Relaxed surfaces of Cu3Ga3Te4Se2 (C2)

Miller indices refer to the conventional cell with roughly a = 36.0 Å, b = 6.0 Å, c = 6.0 Å, beta = 99.4°. A slab's termination, or an adsorbate's site, needn't be the most stable one. Unless it was free, the lattice is the bulk crystal's, which may come from another functional.

A (11-1) slab (18 Cu, 18 Ga, 12 Se and 24 Te atoms), relaxed in r2SCAN+rVV10 with the first 24 atoms held:
72
Lattice="8.2978 0 0 -4.0928 17.4599 0 0 0 24.7803" pbc="T T F"
Te 7.324 2.81 11.337
Ga 1.071 7.192 11.279
Te 3.213 8.702 11.326
Ga -3.047 13.086 11.311
Te -0.914 14.601 11.292
Cu 1.037 1.244 11.371
Ga 5.183 1.32 11.358
Te 3.045 2.812 11.444
Te -1.051 8.711 11.441
Te 3.128 14.603 11.422
Cu 5.227 7.161 11.517
Cu 1.102 13.06 11.465
Se 5.202 5.729 13.444
Se 1.082 11.671 13.434
Ga -0.99 16.086 13.434
Cu 3.172 16.162 13.438
Se -3.05 17.43 13.442
Se 1.089 17.43 13.433
Cu 3.228 4.346 13.464
Ga 7.223 4.321 13.465
Te 1.111 5.776 13.501
Cu -0.85 10.245 13.459
Ga 3.061 10.215 13.453
Te 5.288 11.623 13.493
Te -1.124 14.707 6.821
Te 7.187 2.876 6.882
Te 2.999 8.811 6.859
Te 3.105 2.885 7.149
Te -0.996 8.809 7.118
Te 3.194 14.695 7.086
Ga 5.045 7.742 7.792
Ga 0.923 13.649 7.785
Cu 5.23 1.742 7.909
Ga 0.887 1.795 7.915
Cu 1.093 7.565 7.883
Cu -3.014 13.46 7.866
Cu -0.889 4.137 9.111
Cu 3.305 10.036 9.1
Cu -0.937 15.918 9.072
Ga 3.092 4.363 9.303
Se 1.022 5.708 9.319
Ga -1.046 10.257 9.291
Se 5.2 11.624 9.324
Ga 3.195 16.109 9.274
Te 5.331 5.731 9.393
Te 1.205 11.617 9.367
Se -2.99 17.367 9.381
Se 1.075 17.373 9.366
Ga 1.082 1.38 15.448
Ga 5.265 7.201 15.425
Te 3.33 14.53 15.438
Te 3.279 2.781 15.502
Te -0.846 8.656 15.488
Ga 1.15 13.089 15.455
Cu 5.261 1.029 15.644
Te 7.187 2.788 15.574
Te 3.094 8.667 15.576
Te -1.013 14.552 15.558
Cu -2.975 12.867 15.75
Cu 1.138 6.978 15.798
Cu -0.833 16.589 17.017
Ga 3.062 16.552 17.009
Cu -0.865 4.777 17.071
Ga 2.958 4.807 17.073
Ga -1.172 10.686 17.055
Cu 3.348 10.663 17.055
Se 1.042 0.068 17.476
Te 5.237 5.91 17.709
Te 1.127 11.754 17.703
Se 5.224 0.086 17.842
Se 1.039 5.821 17.882
Se 5.23 11.747 17.859

A (11-1) slab (18 Cu, 18 Ga, 12 Se and 24 Te atoms), relaxed in r2SCAN+rVV10 with the first 24 atoms held:
72
Lattice="8.2978 0 0 -4.0928 17.4599 0 0 0 24.7905" pbc="T T F"
Cu 3.228 4.346 11.31
Ga 7.223 4.321 11.312
Se 5.202 5.729 11.291
Te 1.111 5.776 11.348
Cu -0.85 10.245 11.305
Ga 3.061 10.215 11.299
Te 5.288 11.623 11.339
Se 1.082 11.671 11.28
Ga -0.99 16.086 11.281
Cu 3.172 16.162 11.284
Se -3.05 17.43 11.288
Se 1.089 17.43 11.279
Te 3.185 2.797 13.332
Ga 5.23 7.178 13.274
Te -0.926 8.689 13.321
Ga 1.113 13.072 13.306
Te 3.245 14.588 13.287
Cu 5.196 1.231 13.366
Ga 1.044 1.307 13.353
Te 7.204 2.799 13.439
Te 3.108 8.698 13.436
Te -1.011 14.59 13.417
Cu 1.088 7.148 13.512
Cu -3.037 13.047 13.46
Te 5.259 5.958 6.802
Te 1.149 11.797 6.777
Se 1.035 0.121 6.937
Se 5.211 0.098 7.208
Se 1.081 5.854 7.19
Se 5.266 11.769 7.189
Cu -1.009 4.83 7.702
Ga 3.208 4.822 7.703
Ga -0.92 10.709 7.699
Cu 3.196 10.703 7.689
Cu -1.069 16.601 7.689
Ga 3.286 16.573 7.706
Cu 0.964 1.084 9.125
Cu 1.046 12.827 9.13
Te 7.321 2.811 9.193
Cu 5.176 6.945 9.181
Ga 1.051 7.258 9.159
Te 3.234 8.685 9.178
Ga -3.068 13.137 9.187
Te -0.887 14.563 9.153
Ga 5.147 1.378 9.253
Te 2.966 2.794 9.282
Te -1.128 8.674 9.278
Te 3.037 14.542 9.266
Se -3.028 17.344 15.33
Se 0.961 5.657 15.425
Te 5.272 5.704 15.446
Se 5.16 11.596 15.41
Ga 3.139 16.092 15.436
Se 1.033 17.359 15.371
Ga 3.031 4.322 15.477
Ga -1.093 10.226 15.46
Te 1.167 11.59 15.452
Cu 3.246 10.021 15.648
Cu -0.995 15.91 15.631
Cu 7.321 4.095 15.667
Cu 0.968 1.686 16.811
Ga 5.317 1.775 16.858
Ga 1.152 7.589 16.85
Cu 5.12 7.696 16.917
Ga -2.919 13.508 16.857
Cu 1.04 13.588 16.932
Te 3.071 2.831 17.626
Te -1.034 8.774 17.636
Te 3.191 14.686 17.631
Te 7.346 2.816 17.896
Te 3.124 8.759 17.886
Te -0.957 14.686 17.883

A (510) slab (18 Cu, 18 Ga, 12 Se and 24 Te atoms), relaxed in r2SCAN+rVV10 with the first 26 atoms held:
72
Lattice="5.8602 0 0 -2.8506 22.8154 0 0 0 27.4386" pbc="T T F"
Cu 4.395 2.795 11.317
Se 0 4.711 11.626
Ga 4.403 6.676 11.875
Te 0.073 8.78 12.062
Ga 4.358 10.861 12.178
Te 0.02 12.986 12.443
Cu -1.525 15.012 12.71
Te -0.042 17.081 12.763
Cu -1.325 19.267 12.969
Se 0.06 21.225 13.082
Ga 1.502 0.42 13.284
Te 3.024 2.541 13.451
Ga 1.457 4.62 13.605
Se 2.93 6.593 13.863
Cu 1.465 8.517 14.181
Te 2.836 10.662 14.296
Cu 1.538 12.841 14.493
Se 2.949 14.788 14.659
Ga 1.568 16.814 14.806
Te 3.051 18.965 15.017
Ga 1.441 21.024 15.104
Te -0.02 0.317 15.423
Cu 4.322 2.362 15.631
Te -0.073 4.444 15.71
Cu 4.395 6.576 15.813
Se 0 8.492 16.121
Se -0.051 1.052 7.338
Te 0.067 5.037 7.329
Te 0.166 9.348 7.623
Te 0.173 13.301 7.998
Ga 4.757 2.944 8.193
Ga 4.894 7.227 8.261
Se 0.157 17.488 8.614
Cu -1.1 11.237 8.71
Te 0.258 21.567 8.698
Cu -0.859 15.387 8.934
Ga 1.491 0.757 9.137
Ga -0.983 19.427 9.385
Se 2.791 2.884 9.512
Cu 1.343 4.855 9.575
Te 2.836 6.943 9.797
Cu 1.394 9.126 9.875
Se 2.928 11.003 10.178
Ga 1.447 13.004 10.192
Te 3.069 15.093 10.506
Ga 1.48 17.109 10.629
Te 2.896 19.352 10.994
Cu 1.355 21.41 11.022
Te -0.076 0.623 11.229
Ga 4.444 10.476 16.32
Te 0.05 12.612 16.57
Ga -1.612 14.671 16.809
Te 0 16.792 16.937
Cu -1.681 18.775 17.297
Te -0.041 20.841 17.266
Se 2.807 2.164 17.499
Cu 1.426 0.169 17.563
Ga 1.534 4.292 17.792
Te 3.009 6.418 17.922
Ga 1.312 8.446 18.191
Se 2.89 10.348 18.247
Cu 1.932 12.563 18.207
Cu 1.993 16.713 18.487
Ga 2.087 20.506 18.706
Ga 4.684 2.048 18.947
Te 3.116 14.544 19.102
Se 3.091 18.566 19.414
Cu 4.358 9.14 19.504
Cu 4.859 6.431 19.593
Te -2.82 22.736 19.727
Te 0.026 4.093 19.95
Te 0.423 8.226 20.624

A (610) slab (30 Cu, 30 Ga, 20 Se and 40 Te atoms), relaxed in r2SCAN+rVV10 with the first 24 atoms held:
120
Lattice="5.8602 0 0 0.1589 49.6166 0 0 0 22.8094" pbc="T T F"
Te 0.174 0.884 11.345
Ga 4.467 2.969 11.31
Ga 4.451 19.441 11.316
Cu 4.554 27.839 11.265
Se 0.079 4.957 11.389
Cu 4.548 11.237 11.45
Se 0.099 13.191 11.438
Ga 4.578 15.222 11.402
Te 0.2 17.383 11.417
Te 0.139 21.57 11.443
Te 0.086 25.706 11.355
Se 0.159 29.775 11.398
Ga 4.517 35.95 11.391
Te 5.978 42.198 11.41
Cu 4.694 44.393 11.417
Se 0.219 46.354 11.352
Ga 4.67 48.374 11.371
Cu 4.475 6.902 11.531
Te 5.845 9.049 11.451
Cu 4.481 23.625 11.465
Ga 4.562 31.755 11.468
Te 0.232 33.867 11.464
Te 0.179 38.09 11.462
Cu 4.494 40.132 11.545
Te 0.389 46.351 6.936
Te 0.229 4.86 7.047
Te 0.255 13.163 7.006
Te 0.291 17.469 6.974
Te 0.313 21.483 6.969
Te 0.331 34.028 6.979
Te 0.337 38.01 7.026
Se 0.192 0.932 7.116
Te 0.243 29.701 7.082
Se 0.217 9.085 7.31
Se 0.345 42.262 7.251
Se 0.244 25.786 7.353
Ga 4.988 15.391 7.741
Cu 5.191 23.654 7.723
Cu 5.198 40.196 7.744
Ga 5.175 48.588 7.747
Cu 5.05 7.019 7.767
Cu 4.906 19.476 7.842
Ga 5.059 31.968 7.811
Cu 4.874 2.812 7.89
Ga 4.926 11.078 7.91
Cu 4.927 36.003 7.901
Ga 5.059 44.262 7.856
Ga 4.918 27.699 8.143
Cu 1.486 0.989 9.144
Cu 1.554 17.524 9.223
Ga 1.58 21.426 9.18
Ga 1.646 37.906 9.212
Se 3.001 2.891 9.342
Ga 1.468 4.828 9.27
Te 2.957 15.325 9.328
Se 3.054 19.437 9.307
Te 3.213 23.534 9.262
Ga 1.696 25.61 9.296
Cu 1.549 34.007 9.252
Te 3.252 40.029 9.318
Ga 1.674 42.064 9.291
Cu 1.515 46.394 9.282
Te 3.095 48.447 9.262
Te 3.119 6.896 9.358
Ga 1.553 8.94 9.352
Cu 1.372 13.277 9.359
Se 2.952 27.767 9.446
Cu 1.491 29.747 9.359
Te 3.003 31.838 9.36
Se 3.092 35.908 9.38
Te 3.062 44.338 9.442
Te 2.926 11.215 9.481
Se 2.967 23.58 13.336
Te 2.933 2.935 13.441
Cu 1.395 5.014 13.431
Se 2.886 6.959 13.355
Te 3.199 27.831 13.426
Se 3.065 31.863 13.427
Se 2.989 40.043 13.41
Ga 1.638 9.106 13.474
Te 3.016 15.388 13.539
Te 2.975 19.433 13.503
Ga 1.689 25.732 13.451
Ga 1.542 29.91 13.514
Te 3.009 35.909 13.549
Ga 1.749 42.208 13.477
Te 3.213 44.343 13.481
Ga 1.532 46.406 13.518
Te 3.142 48.501 13.508
Cu 1.314 0.876 13.629
Te 3.11 11.213 13.553
Ga 1.431 13.278 13.594
Cu 1.585 21.598 13.577
Cu 1.588 38.053 13.617
Cu 1.334 17.396 13.708
Cu 1.52 33.773 13.679
Ga 4.86 7.022 14.65
Ga 4.86 23.527 14.766
Ga 4.892 40.052 14.821
Ga 5.019 2.75 14.941
Cu 4.925 31.94 14.888
Ga 5.105 19.175 14.95
Ga 5.124 35.728 15.018
Cu 5.151 48.565 15.031
Cu 5.086 11.077 15.084
Cu 5.004 15.372 15.09
Cu 5.075 27.797 15.064
Cu 5.088 44.34 15.113
Se 0.173 8.95 15.42
Te 0.18 5.014 15.722
Te 0.258 25.597 15.658
Te 0.32 29.922 15.749
Se 0.259 33.782 15.728
Te 0.288 42.135 15.675
Se 0.22 0.882 15.761
Te 0.239 13.228 15.846
Se 0.243 17.301 15.839
Te 0.199 21.481 15.764
Te 0.234 38.014 15.833
Te 0.384 46.432 15.8

A (310) slab (12 Cu, 12 Ga, 8 Se and 16 Te atoms), relaxed in r2SCAN+rVV10 with the first 18 atoms held:
48
Lattice="5.8602 0 0 -2.8506 19.5575 0 0 0 24.0885" pbc="T T F"
Te 3.051 5.803 10.349
Te 0.174 12.383 10.294
Te 3.082 18.774 10.377
Ga 1.441 7.786 10.906
Ga -1.393 14.371 10.922
Ga 4.358 1.215 10.968
Se 0.079 16.231 11.627
Te 0.02 3.222 11.714
Te 2.989 9.765 11.702
Cu 4.335 5.132 12.44
Cu 1.471 11.707 12.375
Cu -1.385 18.031 12.378
Te 2.937 13.716 12.93
Te 2.836 0.535 12.983
Te -0.042 7.134 12.967
Cu 1.544 15.767 13.52
Cu 1.538 2.61 13.676
Cu -1.325 9.215 13.67
Te 0.374 4.52 7.337
Te 3.377 11.093 7.284
Te 0.504 17.582 7.332
Cu 4.458 3.075 8.096
Cu 1.574 9.699 8.068
Cu -1.407 16.375 8.16
Cu 4.915 6.15 8.707
Cu 2.048 12.698 8.663
Cu -0.949 19.084 8.704
Se -0.019 8.398 9.033
Se 2.87 1.783 9.082
Se 2.944 14.942 9.087
Ga 1.467 3.8 9.575
Ga -1.45 10.39 9.558
Ga 1.423 16.834 9.646
Se 2.862 4.528 14.212
Se -0.021 11.145 14.154
Se 2.928 17.596 14.166
Ga 1.588 6.557 14.949
Ga -1.325 13.139 14.934
Ga 4.462 0.006 14.958
Ga -0.967 17.223 15.44
Ga 1.863 10.686 15.53
Ga 4.761 4.108 15.579
Te 0.297 15.035 15.697
Te 0.177 1.909 15.804
Te 3.155 8.494 15.765
Se 0.069 18.915 16.663
Te 0.019 5.938 16.921
Te 3.002 12.478 16.911

A (60-1) slab (18 Cu, 18 Ga, 12 Se and 24 Te atoms), relaxed in r2SCAN+rVV10 with the first 26 atoms held:
72
Lattice="5.8747 0 0 -2.9373 22.8433 0 0 0 27.5627" pbc="T T F"
Te 1.465 2.7 11.474
Cu 0.092 0.559 11.609
Se -1.498 21.419 11.749
Cu 2.997 19.452 11.936
Te -1.477 17.328 12.061
Ga 2.9 15.202 12.27
Se -1.507 13.226 12.529
Ga 2.9 11.249 12.788
Te 4.397 9.124 12.997
Cu 2.997 7 13.122
Se 4.377 5.033 13.309
Cu 3.029 3.05 13.449
Te 4.402 0.908 13.584
Ga -0.081 21.641 13.743
Te 1.521 19.566 14.018
Ga -0.049 17.473 14.243
Te 1.443 15.332 14.43
Cu -0.026 13.25 14.466
Se 1.443 11.336 14.769
Te 1.443 7.341 15.108
Cu -0.026 9.422 15.071
Ga -0.049 5.2 15.294
Te 1.521 3.107 15.519
Ga -0.081 1.032 15.794
Te -1.472 21.765 15.954
Cu 3.029 19.623 16.088
Se 1.822 2.184 7.053
Te -1.375 21.068 7.48
Cu 0.468 0.489 7.939
Cu 0.147 3.393 7.921
Te -1.309 12.916 8.04
Se -1.452 16.912 8.032
Ga 3.358 18.991 8.445
Se 4.595 8.901 8.694
Ga 3.314 14.912 8.837
Te 4.346 4.752 9.053
Ga 2.778 2.627 9.2
Cu 3.521 10.936 9.177
Cu 3.342 7.11 9.418
Te 4.459 0.569 9.563
Ga -0.039 21.352 9.741
Cu -0.001 16.926 9.999
Te 1.361 19.104 10.007
Se 1.43 15.002 10.314
Cu -0.377 12.992 10.409
Te 1.445 11.155 10.613
Ga -0.107 9.01 10.74
Te 1.484 6.904 11.051
Ga -0.096 4.82 11.297
Se -1.478 17.64 16.247
Te -1.564 13.543 16.48
Cu 2.941 15.72 16.481
Ga 2.881 11.321 16.776
Se 4.329 9.401 16.937
Ga 2.834 7.435 17.34
Te 4.396 5.309 17.491
Se 4.351 1.32 17.76
Cu 2.754 3.324 17.757
Te 1.374 19.994 17.997
Cu 0.037 22.189 18.008
Ga 0.389 13.643 18.108
Cu 0.306 9.414 18.348
Ga -0.063 17.753 18.276
Te 1.631 15.805 18.692
Cu 0.595 5.578 18.92
Te 1.511 11.538 19.011
Ga 0.358 1.554 19.241
Se 1.565 7.681 19.298
Ga -2.536 20.056 19.612
Te 1.599 3.57 20.03
Te -1.385 22.28 20.181
Te -1.448 17.952 20.46

A (40-1) slab (12 Cu, 12 Ga, 8 Se and 16 Te atoms), relaxed in r2SCAN+rVV10 with the first 18 atoms held:
48
Lattice="5.8747 0 0 -2.9373 19.5836 0 0 0 24.2232" pbc="T T F"
Te 1.521 0.122 10.475
Se 4.367 6.635 10.475
Te 1.521 13.148 10.474
Ga 2.9 4.771 11.179
Ga -0.049 11.162 11.172
Ga 2.857 17.749 11.217
Te 1.443 9.121 11.843
Te 4.397 2.75 11.869
Te -1.472 15.731 11.855
Cu -0.026 7.102 12.355
Cu 2.997 0.71 12.476
Cu 3.029 13.677 12.476
Se 1.443 5.308 13.087
Se -1.498 11.779 13.066
Se 1.439 18.422 13.108
Cu 2.997 9.906 13.698
Cu 0.092 16.523 13.698
Cu -0.026 3.514 13.819
Se 4.828 1.366 7.645
Se -1.048 14.333 7.613
Se 1.858 7.723 7.701
Cu 3.104 2.665 8.236
Cu 0.176 9.094 8.234
Cu 3.121 15.648 8.23
Cu 3.342 12.99 8.79
Cu 0.42 19.574 8.799
Cu 0.272 6.546 8.964
Te 1.39 4.168 9.085
Te -1.545 10.583 9.064
Te 1.416 17.169 9.066
Ga -0.099 2.09 9.727
Ga 2.868 8.479 9.728
Ga -0.117 15.103 9.684
Te 1.37 1.441 14.291
Te 4.327 7.81 14.261
Te 1.377 14.395 14.269
Ga 2.873 5.728 15.047
Ga -0.069 12.269 15.027
Ga 2.889 18.899 15.064
Se 4.457 4.02 15.719
Ga 3.381 1.917 15.782
Ga 0.427 8.213 15.828
Te 1.642 10.465 15.846
Ga 3.347 14.822 15.826
Te -1.293 17.064 15.843
Te 4.43 0.057 17.116
Te 1.47 6.318 17.128
Te -1.452 12.94 17.11
